Relaxed structures from a DFT study of an O vacancy holding one H in amorphous InGaZnO4 of low density (4.75 g/cm³)

They can include metastable forms and reference structures, such as a clean host or a free molecule. Learned potentials proposed many of the starting structures, and made any amorphous part.

A periodic cell (Ga24HIn24O95Zn24, net moment 1 μB), relaxed in HSE06:
168
Lattice="13.9184 0 0 0 13.9184 0 0 0 13.9184" pbc="T T T"
O 6.558 2.609 0.036
O 0.218 9.204 0.1
O 12.086 11.038 0.107
O 9.551 12.626 0.06
O 11.712 7.924 0.183
Ga 10.083 10.882 0.181
In 2.515 13.745 0.195
In 13.196 4.529 0.318
O 4.167 1.146 0.421
O 0.91 1.143 0.706
In 1.549 10.673 0.791
O 5.88 11.692 0.754
O 12.3 13.655 0.788
In 5.818 13.807 0.809
O 9.259 3.512 1.242
O 6.79 5.453 1.298
In 13.564 7.578 1.309
O 12.618 2.719 1.385
O 9.683 6.348 1.439
In 7.353 10.438 1.461
Zn 10.264 13.697 1.463
O 2.852 12.249 1.628
Ga 13.294 1.012 1.701
Zn 7.488 2.439 1.723
O 4.558 7.741 1.688
O 7.535 0.538 1.846
O 9.651 10.023 1.788
Zn 12.576 11.85 1.799
O 13.01 5.646 2.03
Ga 8.427 5.002 2.129
O 7.265 8.529 2.246
O 2.072 9.242 2.256
In 10.965 3.129 2.53
O 0.316 11.383 2.575
In 6.117 6.833 2.76
Ga 3.71 8.874 2.845
O 10.432 1.096 2.94
In 9.181 7.95 2.89
O 11.01 12.257 2.867
Zn 11.461 5.871 3.015
O 7.969 11.797 2.987
Ga 4.014 12.174 3.022
O 5.337 13.41 2.97
O 13.166 8.426 3.189
O 4.73 10.464 3.284
Ga 7.156 13.408 3.331
O 13.471 0.36 3.411
O 7.82 3.453 3.373
Ga 9.643 11.112 3.454
O 8.079 6.114 3.618
Zn 0.645 9.624 3.565
O 10.729 7.181 4.061
In 0.816 12.7 4.106
O 9.218 9.501 4.332
H 10.475 3.285 4.439
O 5.44 5.685 4.35
In 11.69 13.517 4.446
O 2.858 12.645 4.507
In 9.092 1.995 4.563
O 3.943 8.324 4.597
Zn 11.885 8.55 4.646
O 7.846 0.333 4.776
Ga 5.302 9.898 4.993
In 7.184 4.66 5.055
O 10.09 11.849 5.252
O 6.489 8.508 5.441
O 1.111 10.047 5.367
O 13.232 12.478 5.477
O 6.8 11.085 5.588
Ga 7.971 9.591 5.651
O 10.544 0.682 5.856
Zn 8.988 13.217 5.928
In 5.15 6.871 6.038
O 7.993 2.932 6.099
O 11.937 9.721 6.143
O 4.101 10.518 6.216
Ga 3.461 12.22 6.221
In 2.635 8.965 6.258
Zn 13.569 10.746 6.475
Ga 10.569 10.776 6.728
O 6.644 5.618 6.843
O 5 13.065 6.851
O 9.035 9.775 7.113
Ga 6.489 12.045 7.139
O 3.656 7.452 7.266
O 7.864 13.279 7.518
In 7.605 1.597 7.601
Zn 11.127 0.6 7.661
O 2.428 12.622 7.657
O 2.087 9.524 8.148
O 10.725 12.078 8.087
Zn 4.309 0.001 8.409
O 5.705 1.399 8.422
O 13.771 11.01 8.47
O 6.709 10.957 8.606
Ga 1.758 11.238 8.634
O 9.464 1.097 8.692
Zn 6.729 5.098 8.659
O 12.551 0.351 8.855
Zn 8.326 9.9 8.876
Zn 12.52 12.346 9.065
Zn 9.148 13.009 9.074
O 7.627 3.168 9.197
Zn 3.269 8.263 9.174
O 5.127 4.263 9.487
Ga 5.869 2.646 9.745
O 0.718 2.3 10.034
In 9.509 2.666 10.081
O 7.316 6.351 10.098
O 9.706 9.646 10.096
O 4.207 9.871 10.057
O 3.692 0.06 10.164
Ga 12.966 1.48 10.217
O 4.48 7.055 10.226
Zn 0.14 9.832 10.245
Ga 5.828 10.561 10.182
O 11.625 2.753 10.329
O 9.848 4.778 10.354
Zn 2.526 1.552 10.543
O 1.66 11.319 10.496
O 1.654 8.524 10.644
O 6.99 9.089 10.628
O 13.45 5.544 10.653
Ga 6.07 7.511 10.868
Ga 10.553 11.063 10.925
O 9.194 12.327 10.852
In 1.056 4.08 11.045
In 4.008 5.167 10.971
O 12.23 11.786 10.976
In 11.746 4.685 11.083
O 2.101 5.772 11.228
Ga 8.626 5.804 11.213
O 5.814 1.867 11.409
Zn 2.843 9.816 11.431
Zn 2.311 12.801 11.443
O 3.133 3.169 11.456
O 12.993 8.77 11.453
O 6.068 11.778 11.49
Zn 5.19 13.593 11.51
In 0.536 7.16 11.716
O 13.014 0.651 11.915
In 8.717 9.057 11.892
O 8.996 2.224 12.062
O 1.878 0.699 12.193
O 9.426 7.143 12.251
O 10.559 9.976 12.504
Zn 8.043 12.324 12.514
Ga 7.329 1.705 12.559
O 7.935 4.853 12.61
O 0.042 3.332 12.727
O 3.817 12.778 12.715
O 6.044 7.267 12.763
In 12.887 12.669 12.832
O 6.867 13.872 12.845
Ga 0.405 1.547 12.878
O 4.866 4.747 12.87
In 4.538 2.708 13.047
Ga 12.431 9.355 13.1
Zn 4.892 11.21 13.102
O 11.165 4.926 13.151
O 3.609 9.721 13.232
Zn 9.428 3.723 13.266
Ga 6.427 5.504 13.434
O 8.129 10.393 13.374
O 0.977 12.217 13.373
O 0.239 6.293 13.598
Ga 10.493 6.646 13.718
Zn 4.638 8.201 13.752

A periodic cell (Ga24HIn24O95Zn24, charge -1), relaxed in r2SCAN:
168
Lattice="13.9184 0 0 0 13.9184 0 0 0 13.9184" pbc="T T T"
O 6.554 2.52 0.036
O 9.519 12.591 0.035
O 0.162 9.107 0.108
O 12.062 11 0.088
O 11.586 7.95 0.16
Ga 10.055 10.845 0.161
In 2.49 13.717 0.214
O 4.144 1.118 0.428
In 13.04 4.471 0.359
O 0.863 1.106 0.709
O 5.855 11.674 0.745
In 1.536 10.59 0.759
O 12.264 13.612 0.765
In 5.834 13.808 0.799
O 9.373 6.404 1.248
O 9.288 3.502 1.269
O 6.696 5.371 1.317
O 12.539 2.686 1.448
In 13.333 7.499 1.35
In 7.323 10.396 1.464
Zn 10.202 13.636 1.471
O 2.832 12.206 1.627
Ga 13.231 0.979 1.703
Zn 7.543 2.4 1.696
O 4.574 7.743 1.662
O 7.595 0.489 1.824
O 9.618 9.977 1.753
Zn 12.581 11.817 1.772
O 12.468 5.619 1.963
Ga 8.399 4.976 2.092
O 7.27 8.526 2.331
O 2.085 9.222 2.266
O 0.296 11.289 2.546
In 11.004 3.162 2.761
In 6.13 6.822 2.766
In 9.254 7.868 2.828
Ga 3.732 8.868 2.832
O 11.024 12.154 2.837
O 10.455 0.932 2.987
O 7.969 11.768 2.986
Ga 4.024 12.158 3.003
O 5.348 13.404 2.954
O 13.197 8.285 3.289
O 4.761 10.454 3.269
Ga 7.172 13.391 3.332
O 13.476 0.279 3.382
O 7.733 3.402 3.356
Ga 9.645 11.061 3.43
O 8.092 6.068 3.608
Zn 0.637 9.546 3.558
Zn 12.208 5.86 3.873
O 10.796 7.15 3.989
In 0.802 12.599 4.099
O 9.276 9.451 4.325
O 5.43 5.678 4.358
In 11.655 13.502 4.406
In 9.114 2.015 4.475
O 2.868 12.62 4.489
O 3.951 8.319 4.593
Zn 11.767 8.577 4.681
O 7.806 0.366 4.779
In 7.198 4.646 5.041
H 12.989 5.21 5.022
Ga 5.315 9.887 4.988
O 10.065 11.865 5.231
O 1.125 10.121 5.331
O 6.502 8.498 5.455
O 6.806 11.086 5.548
O 13.198 12.462 5.484
Ga 7.992 9.583 5.611
O 10.523 0.708 5.858
Zn 8.978 13.25 5.898
In 5.154 6.863 6.049
O 8.113 2.96 6.086
O 11.922 9.743 6.148
In 2.625 8.969 6.237
O 4.118 10.503 6.231
Ga 3.451 12.202 6.208
Zn 13.559 10.754 6.466
Ga 10.557 10.816 6.718
O 6.641 5.59 6.85
O 4.988 13.068 6.826
O 9.022 9.813 7.096
Ga 6.481 12.041 7.102
O 3.654 7.465 7.279
O 7.86 13.262 7.5
Zn 11.122 0.565 7.643
In 7.623 1.597 7.553
O 2.413 12.593 7.648
O 2.031 9.487 8.136
O 10.72 12.106 8.084
O 5.712 1.377 8.389
Zn 4.328 13.886 8.412
O 13.744 10.989 8.462
O 6.663 10.953 8.58
Ga 1.736 11.214 8.625
O 9.456 1.075 8.688
Zn 6.717 5.059 8.652
O 12.546 0.342 8.846
Zn 8.297 9.953 8.851
Zn 12.518 12.343 9.055
Zn 9.118 13.007 9.062
O 7.607 3.167 9.178
Zn 3.233 8.255 9.166
O 5.09 4.239 9.471
Ga 5.852 2.622 9.722
O 9.677 9.635 10.047
O 4.144 9.884 10.025
O 0.714 2.298 10.062
In 9.504 2.657 10.064
O 7.268 6.309 10.093
O 3.681 0.042 10.151
Ga 12.959 1.478 10.208
O 4.429 7.053 10.223
Zn 0.107 9.805 10.243
Ga 5.784 10.543 10.158
O 11.625 2.753 10.314
O 9.829 4.768 10.3
Zn 2.503 1.517 10.537
O 1.617 11.293 10.489
O 6.944 9.07 10.59
O 13.472 5.549 10.694
O 1.629 8.498 10.66
O 9.156 12.313 10.832
Ga 6.038 7.486 10.853
Ga 10.524 11.05 10.887
O 12.215 11.752 10.946
In 3.989 5.15 10.979
In 1.049 4.071 11.136
In 11.732 4.701 11.059
Ga 8.599 5.762 11.194
O 5.802 1.84 11.388
O 2.109 5.761 11.449
O 12.959 8.74 11.441
Zn 2.81 9.807 11.429
O 3.113 3.14 11.452
O 6.034 11.745 11.483
Zn 2.229 12.754 11.49
Zn 5.157 13.565 11.497
In 0.526 7.162 11.827
O 12.989 0.617 11.892
In 8.685 9.025 11.855
O 8.996 2.204 12.054
O 1.855 0.675 12.198
O 9.434 7.119 12.158
Ga 7.329 1.666 12.526
O 10.52 9.97 12.463
Zn 8.001 12.268 12.497
O 7.913 4.816 12.604
O 3.785 12.749 12.702
O 13.88 3.294 12.758
O 6.03 7.26 12.756
In 12.852 12.637 12.815
O 6.849 13.831 12.809
Ga 0.364 1.514 12.882
O 4.875 4.715 12.858
In 4.534 2.676 13.044
O 11.098 4.901 13.111
Ga 12.389 9.331 13.081
Zn 4.863 11.188 13.101
O 3.554 9.708 13.239
Zn 9.41 3.689 13.293
O 8.078 10.358 13.348
O 0.964 12.16 13.339
Ga 6.42 5.496 13.446
O 0.128 6.234 13.687
Ga 10.419 6.612 13.702
Zn 4.629 8.202 13.733

A periodic cell (Ga24HIn24O95Zn24, charge -1), relaxed in HSE06:
168
Lattice="13.9184 0 0 0 13.9184 0 0 0 13.9184" pbc="T T T"
O 6.569 2.547 0.006
O 9.529 12.6 0.029
O 12.051 11.014 0.092
O 11.598 7.943 0.156
O 0.137 9.145 0.171
Ga 10.047 10.851 0.156
In 2.513 13.751 0.232
O 4.173 1.122 0.404
In 13.066 4.484 0.363
O 0.874 1.106 0.719
O 5.875 11.664 0.739
In 1.482 10.633 0.811
O 12.276 13.622 0.786
In 5.832 13.784 0.789
O 9.286 3.506 1.264
O 6.716 5.379 1.295
O 9.4 6.407 1.26
In 13.338 7.502 1.351
O 12.554 2.696 1.453
In 7.343 10.396 1.462
Zn 10.224 13.634 1.469
O 2.811 12.234 1.636
Ga 13.245 0.993 1.716
Zn 7.515 2.416 1.687
O 4.568 7.74 1.677
O 7.552 0.504 1.816
O 9.61 10.001 1.755
Zn 12.558 11.81 1.787
O 12.541 5.619 1.975
Ga 8.412 4.981 2.083
O 7.275 8.517 2.3
O 2.095 9.261 2.27
O 0.279 11.311 2.582
In 6.136 6.814 2.736
In 11.007 3.139 2.752
In 9.245 7.863 2.842
Ga 3.728 8.871 2.838
O 11.016 12.158 2.867
O 5.331 13.396 2.947
O 10.46 0.933 2.988
O 7.956 11.782 2.981
Ga 3.998 12.165 3.019
O 13.213 8.269 3.294
O 4.734 10.464 3.289
Ga 7.155 13.404 3.322
O 13.478 0.302 3.398
O 7.726 3.411 3.351
Ga 9.622 11.071 3.443
O 8.087 6.067 3.596
Zn 0.644 9.541 3.568
Zn 12.218 5.87 3.879
O 10.791 7.161 3.991
In 0.789 12.632 4.113
O 5.433 5.687 4.329
O 9.23 9.456 4.311
In 11.654 13.512 4.408
In 9.111 2.033 4.457
O 2.843 12.626 4.504
O 3.93 8.323 4.595
Zn 11.794 8.561 4.693
O 7.821 0.379 4.751
In 7.191 4.655 5.021
Ga 5.291 9.891 5.002
H 12.976 5.214 5.063
O 10.036 11.851 5.246
O 1.102 10.072 5.356
O 6.474 8.503 5.461
O 13.19 12.467 5.477
Ga 7.969 9.576 5.615
O 6.788 11.077 5.571
O 10.537 0.709 5.852
Zn 8.979 13.27 5.891
In 5.134 6.858 6.015
O 8.124 2.974 6.063
In 2.611 8.958 6.248
O 11.907 9.743 6.157
O 4.085 10.502 6.229
Ga 3.431 12.201 6.227
Zn 13.548 10.748 6.475
Ga 10.534 10.801 6.723
O 6.617 5.589 6.817
O 4.976 13.05 6.84
O 9.012 9.774 7.092
Ga 6.487 12.05 7.114
O 3.637 7.437 7.247
In 7.657 1.637 7.545
O 7.853 13.292 7.49
Zn 11.138 0.618 7.642
O 2.358 12.579 7.629
O 2.029 9.476 8.145
O 10.703 12.079 8.094
O 5.744 1.449 8.332
Zn 4.382 0.046 8.389
O 13.74 10.981 8.479
Zn 6.712 5.088 8.633
O 6.688 10.972 8.594
Ga 1.732 11.204 8.63
O 9.466 1.101 8.681
Zn 8.294 9.9 8.848
O 12.545 0.345 8.853
Zn 9.125 13.021 9.05
Zn 3.249 8.216 9.14
Zn 12.501 12.335 9.061
O 7.635 3.188 9.166
O 5.099 4.25 9.466
Ga 5.88 2.645 9.705
O 4.181 9.831 9.994
O 3.745 0.088 10.12
O 0.712 2.278 10.083
In 9.509 2.669 10.068
O 7.292 6.324 10.075
O 9.676 9.646 10.063
Ga 12.953 1.472 10.221
O 4.449 7.023 10.224
Zn 0.145 9.746 10.217
Ga 5.796 10.531 10.152
O 11.623 2.753 10.322
O 9.848 4.777 10.299
O 1.64 11.244 10.494
Zn 2.512 1.482 10.561
O 1.642 8.44 10.648
O 6.962 9.062 10.59
O 13.475 5.517 10.691
Ga 6.05 7.48 10.848
O 9.14 12.324 10.825
Ga 10.506 11.069 10.897
In 3.99 5.132 10.975
O 12.177 11.801 10.967
In 1.057 4.042 11.134
In 11.736 4.695 11.06
Ga 8.615 5.776 11.178
O 5.831 1.883 11.368
O 2.109 5.725 11.418
Zn 2.85 9.739 11.397
O 3.12 3.12 11.466
O 12.999 8.738 11.469
O 6.012 11.725 11.483
Zn 5.112 13.523 11.488
Zn 2.108 12.658 11.624
In 0.529 7.123 11.802
O 12.979 0.633 11.917
In 8.698 9.031 11.858
O 8.996 2.2 12.042
O 1.836 0.64 12.207
O 9.432 7.128 12.163
Ga 7.327 1.662 12.51
O 10.529 9.976 12.466
Zn 7.993 12.279 12.49
O 7.932 4.828 12.583
O 6.044 7.242 12.744
O 3.751 12.728 12.721
O 0 3.298 12.784
O 4.88 4.715 12.848
In 12.805 12.658 12.831
O 6.82 13.836 12.794
Ga 0.369 1.513 12.893
In 4.562 2.68 13.023
O 11.115 4.909 13.107
Ga 12.398 9.335 13.094
Zn 4.859 11.174 13.108
O 3.605 9.667 13.193
Zn 9.411 3.688 13.287
O 8.093 10.36 13.345
Ga 6.434 5.482 13.424
O 0.923 12.164 13.351
O 0.137 6.25 13.676
Ga 10.424 6.615 13.698
Zn 4.636 8.162 13.737

A periodic cell (Ga24HIn24O95Zn24, charge +1), relaxed in r2SCAN:
168
Lattice="13.9184 0 0 0 13.9184 0 0 0 13.9184" pbc="T T T"
O 11.944 7.89 0.134
O 12.154 10.921 0.098
O 9.589 12.569 0.129
Ga 10.128 10.822 0.204
In 2.547 13.83 0.255
In 13.012 4.403 0.379
O 4.21 1.224 0.46
O 0.885 1.157 0.749
In 1.711 10.667 0.689
O 5.867 11.73 0.771
O 12.349 13.498 0.806
In 5.851 13.853 0.832
In 0.138 7.667 1.006
O 6.741 5.596 1.228
O 9.549 6.663 1.198
O 12.429 2.522 1.317
O 9.227 3.671 1.312
In 7.349 10.502 1.504
Zn 10.344 13.592 1.529
Zn 7.461 2.506 1.623
O 4.6 7.794 1.63
Ga 13.253 0.919 1.728
O 2.851 12.293 1.68
O 7.597 0.615 1.832
Ga 8.466 5.293 1.846
O 9.655 9.989 1.827
Zn 12.658 11.726 1.786
O 2.051 9.083 2.1
O 12.134 4.994 2.168
O 7.253 8.645 2.422
O 0.359 11.118 2.538
In 10.999 3.216 2.661
In 6.128 6.909 2.782
In 9.233 8.026 2.832
Ga 3.701 8.878 2.799
O 11.152 12.05 2.926
O 10.641 0.839 3.042
O 13.642 7.754 2.974
O 8.052 11.871 3.022
Ga 4.082 12.218 3.031
O 5.429 13.44 3.002
Zn 12.188 6.551 3.132
O 4.723 10.47 3.24
O 7.419 3.473 3.326
O 13.576 0.204 3.388
H 8.388 3.442 3.411
Ga 7.266 13.528 3.36
O 8.201 6.097 3.521
Zn 0.607 9.367 3.512
Ga 9.685 11.116 3.508
In 0.869 12.506 4.042
O 10.826 7.368 4.065
O 5.521 5.765 4.386
O 9.291 9.501 4.451
O 2.897 12.601 4.504
In 11.782 13.428 4.456
O 3.942 8.343 4.557
In 9.532 1.972 4.679
O 7.979 0.473 4.798
Ga 5.275 9.918 4.965
In 7.263 4.75 5.095
Zn 11.129 8.679 5.259
O 0.993 9.871 5.302
O 10.122 11.876 5.332
O 6.487 8.562 5.475
O 6.771 11.162 5.549
O 13.296 12.337 5.467
Ga 7.931 9.685 5.688
O 10.678 0.661 5.942
Zn 9.012 13.264 5.944
O 8.24 3.048 6.046
In 5.175 6.915 6.09
In 2.612 8.962 6.232
O 4.082 10.523 6.21
Ga 3.467 12.241 6.238
O 11.825 9.766 6.524
Zn 13.571 10.68 6.507
O 4.99 13.132 6.82
O 6.71 5.688 6.881
Ga 10.497 10.952 6.94
Ga 6.478 12.118 7.118
O 8.971 9.881 7.171
O 3.643 7.482 7.275
In 7.652 1.682 7.51
O 7.876 13.316 7.519
O 2.427 12.654 7.666
Zn 11.15 0.526 7.777
O 2.081 9.575 8.125
O 10.712 12.24 8.24
Zn 4.341 0.043 8.408
O 5.751 1.432 8.352
O 13.772 11.001 8.494
O 6.627 11.04 8.599
O 9.461 1.13 8.694
Zn 6.78 5.118 8.681
Ga 1.772 11.284 8.662
O 12.637 0.343 8.902
Zn 8.217 9.955 8.927
O 7.644 3.225 9.159
Zn 3.251 8.316 9.164
Zn 12.599 12.368 9.155
Zn 9.051 13.101 9.161
O 5.146 4.281 9.446
Ga 5.889 2.657 9.7
O 0.746 2.324 10.082
In 9.525 2.71 10.065
O 7.337 6.398 10.098
O 4.485 7.079 10.127
O 9.673 9.732 10.07
Zn 0.11 9.775 10.143
O 4.17 9.883 10.12
O 3.717 0.086 10.156
Ga 5.768 10.636 10.183
Ga 13.006 1.493 10.256
O 11.644 2.745 10.329
O 9.88 4.812 10.312
Zn 2.525 1.545 10.533
O 1.645 11.361 10.522
O 1.654 8.538 10.592
O 6.98 9.156 10.553
O 13.508 5.53 10.653
Ga 6.059 7.57 10.793
In 4.017 5.202 10.911
Ga 10.529 11.116 10.925
O 9.185 12.403 10.923
O 12.25 11.735 11.009
In 11.782 4.679 11.068
In 1.103 4.08 11.163
Ga 8.684 5.86 11.186
O 12.938 8.683 11.318
O 5.839 1.852 11.361
O 3.159 3.189 11.42
O 2.139 5.805 11.397
Zn 2.763 9.866 11.455
O 6.064 11.819 11.512
Zn 2.271 12.816 11.541
Zn 5.193 13.643 11.505
In 0.539 7.158 11.677
O 13.03 0.615 11.932
In 8.689 9.084 11.872
O 9.02 2.288 12.067
O 9.561 7.214 12.126
O 1.91 0.761 12.237
Ga 7.357 1.717 12.516
O 10.557 9.963 12.491
O 7.983 4.973 12.629
Zn 8.063 12.336 12.586
O 13.872 3.31 12.744
O 6.041 7.385 12.698
O 4.893 4.8 12.8
In 12.928 12.624 12.841
O 3.842 12.85 12.752
Ga 0.383 1.536 12.918
O 6.907 13.895 12.87
In 4.561 2.748 13.011
Ga 12.456 9.343 12.966
O 11.142 4.95 13.124
Zn 4.902 11.267 13.097
Zn 9.419 3.769 13.286
O 3.551 9.816 13.272
Ga 6.416 5.613 13.356
O 8.126 10.395 13.402
O 1.049 12.248 13.355
Ga 10.604 6.739 13.622
O 0.442 9.223 13.623
O 0.266 6.075 13.662
Zn 4.657 8.299 13.712
O 6.586 2.692 13.868

A periodic cell (Ga24HIn24O95Zn24, charge +1), relaxed in HSE06:
168
Lattice="13.9184 0 0 0 13.9184 0 0 0 13.9184" pbc="T T T"
O 6.595 2.661 0.01
O 12.024 7.893 0.015
O 12.205 10.937 0.107
O 9.697 12.568 0.144
Ga 10.19 10.804 0.2
In 2.542 13.858 0.286
In 12.982 4.426 0.36
O 4.208 1.225 0.538
In 1.739 10.682 0.692
O 0.886 1.176 0.777
O 5.922 11.717 0.76
O 12.391 13.524 0.843
In 5.855 13.848 0.841
O 9.577 6.846 0.988
In 0.142 7.664 0.968
O 6.752 5.629 1.104
O 9.215 3.75 1.269
O 12.429 2.578 1.378
Ga 8.544 5.454 1.545
In 7.412 10.503 1.47
Zn 10.389 13.614 1.556
Zn 7.524 2.568 1.702
O 4.623 7.746 1.694
O 2.858 12.298 1.667
Ga 13.252 0.978 1.759
O 9.71 10.007 1.833
Zn 12.668 11.739 1.816
O 7.551 0.658 1.866
O 12.103 5.065 2.116
O 2.091 9.119 2.11
O 7.282 8.655 2.378
O 0.381 11.159 2.581
In 10.998 3.304 2.716
In 6.234 6.855 2.74
In 9.265 8.036 2.782
Ga 3.719 8.852 2.823
O 13.69 7.765 2.93
O 8.073 11.873 2.998
O 11.18 12.065 2.978
Ga 4.062 12.206 3.03
O 5.425 13.399 3.001
O 10.595 0.859 3.061
Zn 12.24 6.579 3.152
O 8.257 6.096 3.264
O 4.696 10.459 3.26
O 13.566 0.281 3.427
H 8.02 4.247 3.351
Ga 7.259 13.511 3.353
O 7.532 3.423 3.534
Zn 0.642 9.387 3.509
Ga 9.697 11.134 3.53
O 10.84 7.39 4.034
In 0.839 12.586 4.049
O 5.57 5.699 4.339
O 9.284 9.496 4.434
O 2.869 12.628 4.492
In 11.753 13.511 4.461
In 9.358 2.072 4.59
O 3.909 8.318 4.58
O 7.95 0.47 4.78
Ga 5.284 9.939 4.968
Zn 11.091 8.674 5.274
In 6.902 4.428 5.374
O 0.943 9.798 5.351
O 10.077 11.876 5.359
O 6.459 8.548 5.456
O 13.281 12.39 5.469
O 6.771 11.132 5.56
Ga 7.924 9.656 5.67
O 10.644 0.727 5.918
In 5.045 6.934 5.94
Zn 9.035 13.338 5.945
O 8.103 2.933 6.172
O 4.04 10.532 6.153
Ga 3.487 12.265 6.203
In 2.582 8.979 6.261
O 11.812 9.77 6.528
Zn 13.534 10.715 6.482
O 5.013 13.1 6.822
O 6.338 5.619 6.946
Ga 10.473 10.941 6.944
Ga 6.493 12.091 7.135
O 3.513 7.391 7.194
O 8.969 9.825 7.152
O 2.465 12.696 7.645
O 7.906 13.256 7.553
Zn 11.218 0.596 7.726
In 7.66 1.569 7.666
O 2.319 9.633 8.2
O 10.771 12.197 8.248
Zn 4.265 0.041 8.388
O 5.707 1.365 8.383
O 13.882 11.012 8.504
O 6.574 10.928 8.557
O 9.554 1.074 8.714
Ga 1.856 11.323 8.659
Zn 6.084 5.54 8.815
O 12.671 0.356 8.894
Zn 8.241 9.851 8.912
Zn 3.228 8.082 9.123
Zn 12.64 12.37 9.14
Zn 9.166 13.08 9.173
O 7.654 2.94 9.331
O 5.002 4.088 9.509
Ga 5.895 2.561 9.756
O 4.603 6.753 9.83
O 9.762 9.784 10.026
O 0.727 2.338 10.103
In 9.534 2.63 10.125
O 7.198 6.494 10.134
Zn 0.242 9.726 10.073
O 3.646 0.086 10.153
Ga 5.845 10.564 10.195
Ga 12.997 1.495 10.271
O 11.639 2.753 10.34
O 9.813 4.774 10.269
O 4.551 9.293 10.439
O 1.733 8.438 10.544
O 7.13 9.167 10.547
O 1.906 11.281 10.519
Zn 2.506 1.557 10.591
O 13.471 5.527 10.653
Ga 5.85 7.759 10.77
Ga 10.605 11.14 10.91
In 11.715 4.721 10.973
In 3.966 5.09 10.974
O 12.311 11.783 11.019
O 9.251 12.409 10.953
Ga 8.609 5.885 11.066
In 1.051 4.072 11.193
O 2.111 5.786 11.324
O 13.048 8.724 11.289
O 5.786 1.791 11.448
Zn 2.867 9.736 11.433
O 5.887 11.829 11.429
Zn 5.14 13.666 11.485
O 3.082 3.162 11.579
Zn 2.286 12.791 11.598
In 0.531 7.131 11.653
In 8.8 9.106 11.824
O 13.006 0.644 11.961
O 9.617 7.211 11.956
O 9.011 2.253 12.123
O 1.866 0.725 12.262
O 10.649 9.975 12.47
Ga 7.344 1.688 12.57
O 7.981 5.051 12.585
O 5.838 7.398 12.635
Zn 8.239 12.423 12.663
O 13.88 3.312 12.79
O 4.88 4.763 12.815
O 3.856 12.907 12.819
Ga 0.375 1.543 12.947
Ga 12.544 9.39 12.933
In 12.94 12.659 12.873
O 6.953 13.851 12.905
O 11.156 4.972 13.05
In 4.566 2.732 13.099
Zn 4.897 11.302 13.111
Zn 9.405 3.795 13.232
Ga 6.378 5.67 13.25
O 3.539 9.839 13.294
O 8.233 10.406 13.383
O 1.051 12.245 13.356
Ga 10.669 6.788 13.452
O 0.293 6.075 13.637
O 0.491 9.238 13.634
Zn 4.588 8.301 13.795
